Relaxed point defects in LiCu3P4Y8O8 (P63mc)

Each is one defect in a periodic cell, named by the atoms that it adds and removes. Nearby atoms may have rearranged, and its site needn't be the most stable one. Unless it was free, the lattice is the bulk crystal's, which may come from another functional.

Y in place of one P atom (Cu18Li6O48P23Y49, charge -4, atomic moments summing to 1.3 μB), loosely relaxed in r2SCAN:
144
Lattice="11.6319 6.7157 0 0 13.4314 0 0 0 14.099" pbc="T T T"
O 10.676 10.793 0.56
O 4.013 4.495 0.832
O 9.615 7.739 0.809
O 1.993 7.97 0.816
O 0.009 11.159 0.844
O 7.579 11.199 0.785
O 1.962 14.449 0.835
O 9.623 14.661 0.795
O 5.866 7.853 0.865
O 3.865 11.182 0.883
O 5.794 14.566 0.862
O 7.778 17.912 0.865
Y 9.358 12.439 1.215
Y 11.616 8.734 1.327
Y 0.009 8.92 1.404
Y 3.923 8.981 1.439
Y 7.795 8.977 1.405
Y 1.94 12.278 1.443
Y 5.721 12.342 1.428
Y 7.699 15.729 1.428
Y 9.7 18.98 1.437
Y 3.771 2.293 1.506
Y 5.897 5.608 1.454
Y 2.312 5.735 1.459
Li 11.457 11.285 2.015
P 0.041 6.572 3.249
P 5.764 3.385 3.505
P 7.776 6.725 3.503
Cu 9.707 7.817 3.541
Cu 5.872 7.901 3.523
P 1.945 10.016 3.543
P 5.901 10.125 3.513
Cu 7.89 11.171 3.524
P 0 13.328 3.51
P 7.754 13.426 3.509
P 3.815 13.48 3.503
Cu 9.752 14.468 3.467
Cu 5.797 14.559 3.532
P 9.7 16.706 3.522
Cu 11.626 17.825 3.515
Cu 1.856 1.283 3.565
P 3.963 6.775 3.589
Cu 1.918 7.788 3.556
P 9.861 10.051 3.606
Cu 3.734 4.467 3.66
Li 3.885 11.205 3.774
Li 7.766 17.899 3.883
Y 0.885 3.978 4.167
Y 5.839 12.33 5.615
Y 9.741 12.331 5.615
Y 7.75 15.639 5.613
Y 3.814 2.289 5.662
Y 5.872 5.684 5.685
Y 3.94 8.914 5.659
Y 7.801 9.004 5.681
Y 1.884 12.245 5.69
Y 11.624 15.613 5.687
Y 9.811 19.009 5.672
Y 0.068 1.631 5.796
Y 2.398 5.807 5.867
O 0.137 4.933 6.134
O 3.947 11.185 6.091
O 7.769 17.863 6.068
O 5.953 7.928 6.247
O 0.003 10.992 6.232
O 7.784 11.222 6.218
O 5.827 14.545 6.21
O 9.697 14.533 6.218
O 4.133 4.442 6.339
O 9.504 7.77 6.257
O 1.913 7.988 6.285
O 2.157 14.374 6.306
O 5.993 5.631 7.942
O 3.945 9.04 7.923
O 11.63 9.078 7.891
O 2.049 12.133 7.934
O 5.834 12.31 7.866
O 9.715 12.293 7.88
O 7.763 15.662 7.864
O 9.611 18.902 7.913
O 2.021 5.602 8.059
O 7.785 9.013 8.089
O 11.614 15.612 8.093
O 3.897 15.68 8.097
Y 0.065 4.528 8.387
Y 0.01 11.286 8.443
Y 5.839 14.533 8.44
Y 3.992 4.543 8.536
Y 9.809 7.729 8.452
Y 5.8 7.819 8.473
Y 2.053 7.86 8.519
Y 3.945 11.189 8.466
Y 7.789 11.253 8.47
Y 1.871 14.43 8.482
Y 9.661 14.505 8.478
Y 7.775 17.863 8.46
Li 3.857 2.231 10.125
Li 0.003 8.953 10.129
Li 7.799 8.956 10.115
P 0.012 13.406 10.524
P 7.735 13.446 10.476
Cu 0.01 2.23 10.566
P 5.803 3.369 10.614
Cu 1.952 5.595 10.565
Cu 5.853 5.606 10.638
P 0.007 6.708 10.637
P 3.904 6.72 10.62
P 7.784 6.723 10.624
Cu 3.911 8.959 10.636
P 1.953 10.043 10.636
P 5.839 10.081 10.608
Cu 1.952 12.274 10.586
Cu 5.809 12.323 10.593
Cu 9.694 12.323 10.635
P 3.87 13.423 10.594
Cu 7.729 15.677 10.583
P 9.682 16.779 10.605
Cu 9.704 19.008 10.59
P 1.94 3.357 10.662
P 9.711 10.083 10.654
Y 7.69 11.16 12.618
Y 9.678 14.656 12.623
Y 3.855 4.442 12.691
Y 7.759 4.494 12.679
Y 1.918 7.84 12.682
Y 5.859 7.842 12.695
Y 9.66 7.823 12.656
Y 11.571 11.117 12.704
Y 0.016 11.155 12.679
Y 3.866 11.18 12.684
Y 1.99 14.533 12.669
Y 5.759 14.587 12.706
O 9.437 12.519 13.115
O 0.05 2.069 13.182
O 0 8.946 13.239
O 7.76 8.963 13.242
O 5.742 12.354 13.234
O 7.687 15.711 13.239
O 9.718 18.981 13.246
O 3.864 2.246 13.283
O 5.859 5.617 13.261
O 3.935 8.963 13.258
O 1.943 12.264 13.252
O 1.879 5.577 13.359

Y in place of one P atom (Cu18Li6O48P23Y49, charge +3, atomic moments summing to 0.9 μB), loosely relaxed in r2SCAN:
144
Lattice="11.6319 6.7157 0 0 13.4314 0 0 0 14.099" pbc="T T T"
O 1.889 1.233 0.833
O 3.757 4.461 0.839
O 9.562 7.756 0.845
O 1.941 7.986 0.842
O 5.886 14.512 0.836
O 5.783 7.822 0.887
O 7.793 11.172 0.891
O 9.731 14.527 0.89
O 11.628 17.945 0.886
O 3.906 11.243 1.029
O 7.723 17.858 1.03
O 0.267 4.328 1.19
Y 3.891 8.997 1.448
Y 5.906 12.307 1.431
Y 7.805 15.596 1.431
Y 9.662 18.992 1.449
Y 5.734 5.578 1.463
Y 1.971 5.913 1.52
Y 11.371 8.77 1.521
Y 7.703 8.926 1.466
Y -0.001 9.015 1.464
Y 9.747 12.281 1.494
Y 1.916 12.394 1.461
Y 4.054 15.567 1.511
Li 0.406 4.243 3.262
Li 3.894 11.282 3.256
Li 7.686 17.851 3.258
Cu 1.941 1.652 3.544
Cu 3.423 4.21 3.54
P 0.066 0.12 3.558
P 5.64 3.37 3.578
P 3.809 6.596 3.558
P 0.064 6.667 3.566
P 7.713 6.693 3.591
Cu 5.748 7.787 3.576
Cu 9.638 7.788 3.643
Cu 1.953 7.904 3.646
P 9.768 10.043 3.566
P 1.939 10.12 3.59
P 5.835 10.052 3.578
Cu 7.811 11.155 3.577
Cu 0.011 11.278 3.575
P 7.785 13.415 3.554
P 3.777 13.578 3.576
Cu 5.846 14.531 3.62
Cu 9.755 14.524 3.578
P 9.721 16.787 3.577
Y 5.802 5.558 5.636
Y 9.638 5.565 5.64
Y 3.876 9.015 5.641
Y 1.969 12.344 5.637
Y 5.827 12.299 5.646
Y 9.743 12.284 5.633
Y 7.773 15.669 5.645
Y 1.936 5.647 5.699
Y 7.727 8.931 5.677
Y 11.584 8.934 5.697
Y 0.006 8.993 5.677
Y 3.906 15.652 5.73
O 1.943 1.174 6.24
O 0.065 4.441 6.182
O 3.833 4.444 6.242
O 5.797 7.826 6.224
O 9.665 7.831 6.242
O 1.927 7.861 6.241
O 0.002 11.216 6.224
O 3.89 11.229 6.199
O 7.774 11.166 6.223
O 9.727 14.547 6.222
O 5.817 14.551 6.245
O 7.727 17.881 6.198
O 5.802 5.579 7.918
O 9.675 5.585 7.899
O 3.878 8.978 7.898
O 1.945 12.334 7.92
O 5.827 12.304 7.9
O 9.729 12.293 7.899
O 7.765 15.664 7.899
O 1.941 5.614 7.955
O 7.733 8.945 8.028
O 11.617 8.942 7.953
O 11.63 15.691 8.027
O 3.888 15.664 8.099
Y 1.908 1.105 8.483
Y 0.009 4.47 8.483
Y 3.876 4.512 8.484
Y 5.778 7.829 8.464
Y 9.683 7.798 8.495
Y 1.967 7.862 8.495
Y 3.895 11.189 8.487
Y 7.749 11.213 8.464
Y 5.879 14.514 8.493
Y 9.672 14.547 8.463
Y 7.767 17.896 8.488
Y 11.616 17.942 8.464
Li 3.884 15.666 10.233
Li 7.737 8.955 10.256
Li 11.622 15.684 10.257
Cu 5.863 5.618 10.495
Cu 1.943 12.261 10.486
Cu 9.669 12.327 10.465
Cu 1.949 5.606 10.578
P 3.896 6.729 10.604
P 7.776 6.717 10.609
Cu 11.627 8.94 10.585
Cu 3.888 8.959 10.625
P 1.947 10.054 10.607
P 5.809 10.082 10.606
P 9.679 10.076 10.578
Cu 5.823 12.307 10.62
P 3.881 13.397 10.625
P 7.748 13.436 10.589
P 11.623 13.443 10.58
Cu 7.761 15.668 10.621
P 5.845 16.803 10.623
P 9.682 16.789 10.604
Cu 9.695 19.015 10.624
P 11.629 20.123 10.608
P 1.937 3.357 10.733
Y 11.448 11.297 12.448
Y 4.113 4.575 12.496
Y 1.98 14.294 12.488
Y 9.645 7.841 12.677
Y 1.91 7.871 12.675
Y 5.849 7.864 12.704
Y 3.899 11.176 12.736
Y 7.76 11.172 12.712
Y 5.806 14.556 12.679
Y 9.713 14.558 12.71
Y 7.781 17.898 12.737
Y 11.623 17.865 12.702
O 3.854 2.256 13.255
O 1.879 5.615 13.32
O 5.884 5.601 13.323
O 3.905 8.991 13.294
O 7.732 8.969 13.272
O 11.575 9.005 13.323
O 1.967 12.252 13.321
O 5.828 12.281 13.29
O 7.786 15.675 13.289
O 11.61 15.682 13.271
O 9.676 18.986 13.295
O 9.719 12.296 13.358
Y 1.902 3.376 14

Y in place of one P atom (Cu18Li6O48P23Y49, charge +1, atomic moments summing to 2.2 μB), loosely relaxed in r2SCAN:
144
Lattice="11.6319 6.7157 0 0 13.4314 0 0 0 14.099" pbc="T T T"
O 3.898 4.503 0.816
O 9.661 7.819 0.826
O 1.936 7.87 0.825
O 7.687 11.165 0.769
O 11.382 11.335 0.755
O 1.926 14.516 0.812
O 5.806 14.556 0.832
O 9.683 14.622 0.768
O 5.817 7.827 0.853
O 0.007 11.195 0.852
O 3.882 11.19 0.993
O 7.758 17.905 0.993
Y 9.441 12.457 1.143
Y 1.999 5.64 1.329
Y 11.623 8.878 1.326
Y 3.843 2.258 1.44
Y 5.797 5.602 1.417
Y 3.887 8.928 1.418
Y 7.744 8.938 1.404
Y 0.009 8.97 1.403
Y 1.924 12.324 1.415
Y 5.815 12.337 1.4
Y 7.732 15.657 1.4
Y 9.719 19.031 1.418
Li 11.168 11.458 2.49
Li 3.917 11.207 3.243
Li 7.761 17.866 3.245
Cu 1.932 1.201 3.541
Cu 3.801 4.44 3.549
Cu 9.69 7.799 3.534
Cu 1.969 7.854 3.533
P 5.897 10.068 3.549
Cu 7.888 11.152 3.527
P 7.795 13.409 3.458
Cu 9.795 14.457 3.527
P 9.738 16.725 3.549
P 0.025 0.019 3.565
P 5.756 3.345 3.557
P 0.129 6.615 3.625
P 3.877 6.684 3.563
P 7.76 6.709 3.553
Cu 5.818 7.825 3.554
P 9.843 10.012 3.628
P 1.947 10.071 3.553
Cu 0.012 11.199 3.554
P 3.858 13.489 3.557
Cu 5.844 14.533 3.552
Y 1.13 3.818 3.961
Y 5.883 5.571 5.647
Y 3.924 9.01 5.638
Y 9.811 12.244 5.622
Y 1.995 12.268 5.646
Y 5.848 12.294 5.619
Y 7.785 15.65 5.618
Y 9.669 18.958 5.638
Y 3.864 2.246 5.718
Y 7.766 8.931 5.686
Y 0.027 8.954 5.686
Y 2.113 5.761 5.839
Y 11.571 8.72 5.842
O 0.169 4.379 6.174
O 5.841 7.838 6.232
O 0.011 11.168 6.232
O 3.925 11.2 6.185
O 7.808 11.171 6.206
O 5.837 14.537 6.208
O 9.739 14.515 6.205
O 7.772 17.862 6.185
O 3.967 4.508 6.317
O 9.619 7.749 6.308
O 1.976 7.939 6.308
O 1.955 14.461 6.316
O 5.887 5.607 7.919
O 3.924 8.981 7.914
O 1.964 12.246 7.918
O 5.846 12.29 7.873
O 9.79 12.256 7.856
O 7.788 15.654 7.873
O 9.694 18.971 7.914
O 1.989 5.65 8.006
O 11.608 8.883 8.007
O 7.751 8.958 8.05
O 11.626 15.67 8.049
O 3.899 15.657 8.057
Y 0.054 4.445 8.5
Y 3.944 4.502 8.541
Y 5.8 7.819 8.484
Y 0.006 11.213 8.484
Y 3.911 11.19 8.489
Y 7.796 11.226 8.453
Y 1.949 14.48 8.54
Y 5.874 14.516 8.452
Y 9.684 14.498 8.452
Y 7.773 17.878 8.489
Y 9.674 7.757 8.558
Y 1.995 7.887 8.557
Li 7.744 8.962 10.248
Li 3.895 15.659 10.246
Li 11.619 15.674 10.247
P 7.745 13.436 10.486
Cu 0 2.222 10.583
P 1.937 3.357 10.592
P 5.828 3.369 10.6
Cu 1.953 5.603 10.583
Cu 5.842 5.6 10.616
P -0.001 6.711 10.599
P 3.9 6.724 10.595
P 7.767 6.709 10.61
Cu 3.894 8.962 10.626
P 1.95 10.064 10.608
P 5.807 10.086 10.609
P 9.695 10.074 10.599
Cu 1.949 12.287 10.616
Cu 5.813 12.32 10.569
Cu 9.686 12.315 10.604
P 0.004 13.406 10.595
P 3.873 13.415 10.6
Cu 7.746 15.668 10.568
P 9.678 16.788 10.609
Cu 9.695 19.009 10.626
Y 7.68 11.134 12.587
Y 11.589 11.217 12.634
Y 9.707 14.643 12.587
Y 3.883 4.453 12.656
Y 7.752 4.475 12.708
Y 5.828 7.839 12.677
Y 9.661 7.843 12.653
Y 1.915 7.856 12.653
Y 0.002 11.179 12.676
Y 3.878 11.193 12.707
Y 1.962 14.557 12.654
Y 5.775 14.574 12.668
O 9.531 12.405 13.089
O 3.864 2.246 13.243
O 0.004 2.254 13.217
O 1.926 5.583 13.219
O 7.741 8.932 13.231
O 0.012 8.976 13.23
O 5.85 5.593 13.27
O 3.883 8.974 13.275
O 1.959 12.283 13.269
O 5.776 12.328 13.251
O 7.722 15.695 13.251
O 9.678 19.01 13.276

Y in place of one P atom (Cu18Li6O48P23Y49, charge -1, atomic moments summing to 2.1 μB), loosely relaxed in r2SCAN:
144
Lattice="11.6319 6.7157 0 0 13.4314 0 0 0 14.099" pbc="T T T"
O 11.448 11.286 0.745
O 1.928 1.132 0.838
O 3.881 4.483 0.825
O 5.834 7.839 0.839
O 9.685 7.81 0.822
O 1.941 7.864 0.817
O 7.697 11.182 0.772
O 5.803 14.553 0.829
O 9.676 14.604 0.778
O 0.008 11.196 0.854
O 3.885 11.204 0.97
O 7.756 17.903 0.965
Y 9.482 12.43 1.191
Y 2.026 5.661 1.345
Y 3.861 2.255 1.446
Y 5.792 5.604 1.427
Y 3.891 8.944 1.425
Y 7.763 8.945 1.403
Y 11.62 8.899 1.362
Y 0.016 8.967 1.412
Y 5.811 12.336 1.402
Y 1.929 12.351 1.442
Y 7.726 15.661 1.402
Y 9.712 19.024 1.42
Li 11.296 11.407 2.464
Li 3.904 11.226 3.326
Li 7.74 17.876 3.297
P 5.741 3.353 3.513
P 3.933 6.72 3.475
P 7.776 6.717 3.535
Cu 9.698 7.808 3.511
Cu 5.854 7.86 3.525
P 9.821 10.034 3.505
P 1.946 10.062 3.52
P 5.894 10.095 3.526
Cu 0.009 11.192 3.527
Cu 7.867 11.168 3.498
P 0.031 13.437 3.538
P 7.775 13.418 3.473
P 3.796 13.524 3.532
Cu 9.758 14.487 3.514
P 9.724 16.738 3.525
Cu 1.881 1.395 3.598
Cu 3.736 4.431 3.559
P 0.081 6.649 3.562
Cu 1.971 7.839 3.553
Cu 5.814 14.53 3.553
Y 0.988 4.098 4.334
Y 1.99 12.233 5.631
Y 5.822 12.308 5.615
Y 9.688 12.271 5.635
Y 7.752 15.658 5.61
Y 9.669 18.936 5.619
Y 3.814 2.251 5.71
Y 5.898 5.648 5.686
Y 3.959 8.938 5.67
Y 0 8.955 5.681
Y 7.819 8.969 5.683
Y 11.57 8.576 5.831
Y 2.561 5.895 5.881
O 5.977 7.926 6.209
O 11.34 10.844 6.189
O 0.003 11.161 6.224
O 3.928 11.217 6.156
O 7.765 11.192 6.22
O 5.823 14.538 6.203
O 9.701 14.532 6.201
O 7.799 17.847 6.164
O 4.168 4.371 6.322
O 9.601 7.699 6.304
O 1.915 8.047 6.263
O 1.954 14.369 6.318
O 1.86 5.561 7.932
O 6.032 5.596 7.946
O 3.945 9.094 7.927
O 1.955 12.215 7.925
O 5.84 12.31 7.879
O 9.724 12.304 7.884
O 7.774 15.64 7.873
O 9.714 18.951 7.914
O 11.614 8.771 8.022
O 7.78 8.973 8.068
O 3.882 15.624 8.073
O 11.608 15.664 8.053
Y 5.734 7.785 8.433
Y 11.626 11.102 8.416
Y 5.86 14.526 8.45
Y 3.973 4.577 8.506
Y 2.072 7.826 8.48
Y 0.014 11.191 8.484
Y 3.912 11.222 8.484
Y 7.771 11.223 8.476
Y 1.955 14.453 8.535
Y 9.68 14.508 8.457
Y 7.814 17.852 8.491
Y 9.66 7.731 8.561
Li 3.886 2.245 10.188
Li 0.015 8.933 10.193
Li 7.73 8.946 10.208
Cu 1.946 5.591 10.534
P 7.745 13.433 10.516
P 1.93 3.351 10.604
P 5.825 3.368 10.599
Cu 5.847 5.602 10.603
P 0.003 6.703 10.612
P 3.895 6.716 10.573
P 7.777 6.703 10.642
Cu 11.629 8.927 10.562
Cu 3.895 8.958 10.608
P 1.951 10.057 10.626
P 5.811 10.085 10.627
P 9.692 10.065 10.602
Cu 1.955 12.282 10.627
Cu 5.808 12.321 10.586
Cu 9.693 12.306 10.58
P 0.007 13.393 10.622
P 3.872 13.425 10.618
Cu 7.747 15.667 10.585
P 9.695 16.767 10.619
Cu 9.701 18.99 10.643
Y 1.916 7.853 12.644
Y 7.699 11.142 12.596
Y 11.61 11.207 12.624
Y 9.716 14.618 12.6
Y 1.956 1.14 12.666
Y 3.874 4.449 12.652
Y 7.747 4.477 12.71
Y 5.836 7.841 12.676
Y 9.673 7.837 12.655
Y 0.014 11.174 12.687
Y 3.874 11.193 12.713
Y 5.775 14.573 12.665
O 9.568 12.382 13.126
O 0.001 2.243 13.236
O 1.946 5.596 13.227
O 7.758 8.942 13.236
O 0.01 8.967 13.246
O 3.873 2.245 13.25
O 5.827 5.588 13.274
O 3.89 8.971 13.275
O 1.961 12.309 13.289
O 5.78 12.327 13.252
O 7.723 15.692 13.25
O 9.683 18.996 13.275

Y in place of one P atom (Cu18Li6O48P23Y49, charge -3, atomic moments summing to 2 μB), loosely relaxed in r2SCAN:
144
Lattice="11.6319 6.7157 0 0 13.4314 0 0 0 14.099" pbc="T T T"
O 10.682 10.791 0.556
O 4.004 4.484 0.832
O 9.62 7.742 0.808
O 1.994 7.964 0.82
O 0.011 11.172 0.85
O 7.579 11.194 0.787
O 1.967 14.468 0.833
O 9.629 14.658 0.802
O 5.857 7.847 0.87
O 3.867 11.186 0.867
O 5.8 14.561 0.854
O 7.775 17.91 0.865
Y 9.355 12.433 1.216
Y 11.606 8.752 1.295
Y 5.895 5.602 1.446
Y 2.304 5.735 1.441
Y 0.014 8.929 1.403
Y 3.919 8.992 1.434
Y 7.789 8.97 1.402
Y 1.953 12.283 1.435
Y 5.72 12.332 1.423
Y 7.708 15.725 1.421
Y 9.693 18.982 1.428
Y 3.814 2.268 1.457
Li 11.465 11.307 1.999
P 0.046 6.579 3.261
P 5.76 3.372 3.509
P 7.778 6.721 3.501
Cu 9.707 7.824 3.542
Cu 5.859 7.874 3.522
P 1.952 10.03 3.531
P 5.883 10.108 3.512
Cu 0.01 11.145 3.509
Cu 7.87 11.166 3.521
P 0.022 13.381 3.513
P 7.762 13.425 3.512
P 3.827 13.488 3.5
Cu 9.757 14.482 3.464
Cu 5.811 14.552 3.532
P 9.711 16.73 3.52
Cu 1.899 1.29 3.559
P 3.941 6.735 3.596
Cu 1.925 7.799 3.551
P 9.847 10.059 3.593
Cu 3.74 4.425 3.653
Li 3.887 11.212 3.901
Li 7.763 17.897 3.902
Y 0.849 3.979 4.169
Y 5.862 12.329 5.624
Y 9.736 12.334 5.619
Y 7.76 15.633 5.62
Y 3.855 2.267 5.711
Y 5.863 5.672 5.688
Y 3.937 8.905 5.666
Y 7.793 8.994 5.682
Y 1.878 12.258 5.697
Y 11.628 15.625 5.685
Y 9.805 19.016 5.678
Y 0.054 1.651 5.82
Y 2.374 5.808 5.877
O 0.133 4.907 6.129
O 3.945 11.192 6.061
O 7.767 17.861 6.061
O 5.944 7.915 6.244
O 0.004 11.008 6.228
O 7.788 11.215 6.215
O 5.836 14.541 6.221
O 9.705 14.537 6.214
O 4.103 4.433 6.331
O 9.507 7.777 6.263
O 1.91 7.985 6.282
O 2.151 14.399 6.305
O 5.977 5.622 7.937
O 3.94 9.039 7.917
O 11.63 9.071 7.902
O 2.049 12.141 7.928
O 5.835 12.304 7.865
O 9.717 12.294 7.878
O 7.77 15.663 7.866
O 9.611 18.906 7.911
O 2.013 5.606 8.057
O 7.778 9.007 8.08
O 11.615 15.623 8.083
O 3.908 15.673 8.095
Y 0.059 4.528 8.4
Y 0.009 11.281 8.447
Y 3.983 4.539 8.541
Y 9.791 7.732 8.466
Y 5.8 7.818 8.474
Y 2.04 7.867 8.524
Y 3.944 11.187 8.463
Y 7.791 11.245 8.472
Y 1.876 14.436 8.493
Y 5.852 14.527 8.459
Y 9.67 14.508 8.479
Y 7.771 17.864 8.461
Li 7.79 8.955 10.145
Li 3.863 2.23 10.153
Li 0.001 8.956 10.165
P 0.01 13.406 10.521
P 7.737 13.444 10.48
Cu 0.008 2.228 10.57
P 5.809 3.369 10.611
Cu 1.95 5.597 10.569
Cu 5.85 5.606 10.634
P 0.004 6.709 10.632
P 3.901 6.72 10.616
P 7.781 6.72 10.62
Cu 3.909 8.958 10.634
P 1.954 10.045 10.632
P 5.835 10.079 10.606
P 9.709 10.083 10.644
Cu 1.951 12.273 10.582
Cu 5.811 12.319 10.588
Cu 9.692 12.323 10.631
P 3.871 13.418 10.587
Cu 7.735 15.676 10.581
P 9.683 16.781 10.604
Cu 9.702 19.007 10.589
P 1.939 3.358 10.653
Y 9.655 7.821 12.649
Y 7.689 11.156 12.618
Y 9.682 14.655 12.628
Y 3.859 4.444 12.682
Y 7.757 4.49 12.676
Y 1.919 7.842 12.682
Y 5.849 7.84 12.697
Y 11.558 11.127 12.689
Y 0.014 11.163 12.682
Y 3.869 11.182 12.676
Y 1.992 14.53 12.66
Y 5.773 14.579 12.691
O 9.445 12.514 13.116
O 0.049 2.071 13.17
O 0.004 8.953 13.241
O 7.754 8.955 13.241
O 5.75 12.352 13.231
O 7.694 15.707 13.241
O 9.712 18.984 13.245
O 3.874 2.243 13.261
O 5.855 5.613 13.262
O 3.929 8.964 13.257
O 1.943 12.273 13.251
O 1.875 5.577 13.356

Cu in place of one O atom (Cu19Li6O47P24Y48, charge +1), relaxed in r2SCAN:
144
Lattice="11.6319 6.7157 0 0 13.4314 0 0 0 14.099" pbc="T T T"
O 5.822 7.837 0.849
O 0.002 11.186 0.848
O 5.811 14.554 0.847
O 1.943 1.123 0.853
O 0.005 4.476 0.922
O 3.877 4.471 0.853
O 1.934 7.835 0.853
O 9.691 7.84 0.853
O 7.759 11.186 0.854
O 9.701 14.551 0.855
O 3.879 11.192 0.992
O 7.757 17.908 0.992
Y 0.002 2.157 1.377
Y 2.011 5.637 1.376
Y 5.796 5.613 1.423
Y 3.882 8.925 1.423
Y 7.743 8.946 1.429
Y 0.002 8.968 1.429
Y 1.914 12.322 1.423
Y 5.841 12.33 1.423
Y 9.627 12.351 1.38
Y 7.752 15.64 1.424
Y 3.892 15.662 1.429
Y 9.722 19.039 1.423
Li 0.005 4.476 2.739
Li 7.756 4.477 3.196
Li 3.878 11.193 3.196
Cu 1.933 1.159 3.534
P 5.789 3.362 3.545
Cu 3.839 4.462 3.534
P 3.895 6.723 3.527
P 7.78 6.739 3.545
Cu 1.905 7.806 3.535
Cu 9.702 7.879 3.533
P 1.932 10.041 3.545
P 5.849 10.079 3.546
Cu 7.796 11.178 3.532
P 0.003 13.413 3.527
P 7.744 13.438 3.524
P 3.862 13.454 3.546
Cu 9.727 14.523 3.531
P 9.706 16.759 3.547
P 1.865 3.4 3.64
P 0.003 6.623 3.638
Cu 5.828 7.839 3.561
P 9.776 10.118 3.637
Cu 0.003 11.18 3.562
Cu 5.806 14.557 3.564
Cu 11.628 11.195 4.933
Y 5.873 5.594 5.637
Y 3.905 9.002 5.637
Y 1.969 12.265 5.637
Y 5.762 12.308 5.638
Y 7.73 15.719 5.638
Y 9.666 18.982 5.636
Y 0.002 1.969 5.662
Y 3.868 2.245 5.685
Y 2.172 5.729 5.663
Y 0.001 8.941 5.686
Y 7.766 8.96 5.686
Y 9.458 12.449 5.661
O 7.756 4.477 6.205
O 5.843 7.85 6.226
O 0.001 11.162 6.227
O 3.878 11.193 6.205
O 5.79 14.566 6.226
O 3.966 4.462 6.262
O 9.638 7.769 6.261
O 1.969 7.917 6.261
O 7.669 11.177 6.262
O 1.997 14.482 6.262
O 9.662 14.634 6.262
O 0.001 2.25 7.881
O 1.929 5.59 7.882
O 5.845 5.61 7.913
O 3.903 8.971 7.912
O 1.94 12.28 7.913
O 5.788 12.326 7.913
O 9.703 12.307 7.882
O 7.727 15.687 7.914
O 9.692 18.998 7.912
O 3.87 2.243 8.055
O 0 8.946 8.054
O 7.76 8.958 8.054
Y -0.001 4.477 8.474
Y 3.898 4.511 8.5
Y 7.755 4.478 8.507
Y 1.977 7.836 8.5
Y 5.792 7.821 8.481
Y 9.711 7.802 8.5
Y -0.001 11.22 8.481
Y 3.877 11.193 8.507
Y 7.734 11.226 8.5
Y 1.92 14.516 8.5
Y 5.838 14.537 8.481
Y 9.653 14.553 8.501
Li 3.877 2.239 10.254
Li 0 8.954 10.255
Li 7.755 8.955 10.254
Cu -0.001 2.239 10.595
P 1.927 3.365 10.606
P 5.818 3.368 10.622
Cu 1.939 5.598 10.595
Cu 5.824 5.601 10.613
P 3.879 6.718 10.575
P 7.758 6.709 10.621
Cu 3.884 8.958 10.613
P 1.947 10.073 10.622
P 5.811 10.083 10.622
P 9.701 10.081 10.606
Cu 1.939 12.303 10.613
Cu 5.809 12.318 10.612
Cu 9.694 12.312 10.594
P 3.868 13.424 10.621
P 7.749 13.434 10.574
P 11.629 13.42 10.608
Cu 7.746 15.673 10.612
P 9.682 16.788 10.621
Cu 9.694 19.021 10.613
P 11.63 20.144 10.575
Y 3.884 4.45 12.668
Y 0 4.477 12.693
Y 5.835 7.846 12.679
Y 9.664 7.845 12.668
Y 1.918 7.856 12.668
Y -0.001 11.169 12.678
Y 3.878 11.194 12.72
Y 7.749 11.165 12.669
Y 1.967 14.559 12.668
Y 5.794 14.562 12.679
Y 9.714 14.571 12.67
Y 7.756 17.908 12.72
O 0.001 2.235 13.257
O 3.878 2.239 13.257
O 1.942 5.599 13.257
O 5.828 5.587 13.282
O 9.681 5.592 13.283
O 0 8.955 13.258
O 3.876 8.969 13.283
O 7.753 8.953 13.258
O 1.952 12.306 13.282
O 5.807 12.303 13.283
O 9.692 12.314 13.259
O 7.757 15.683 13.283
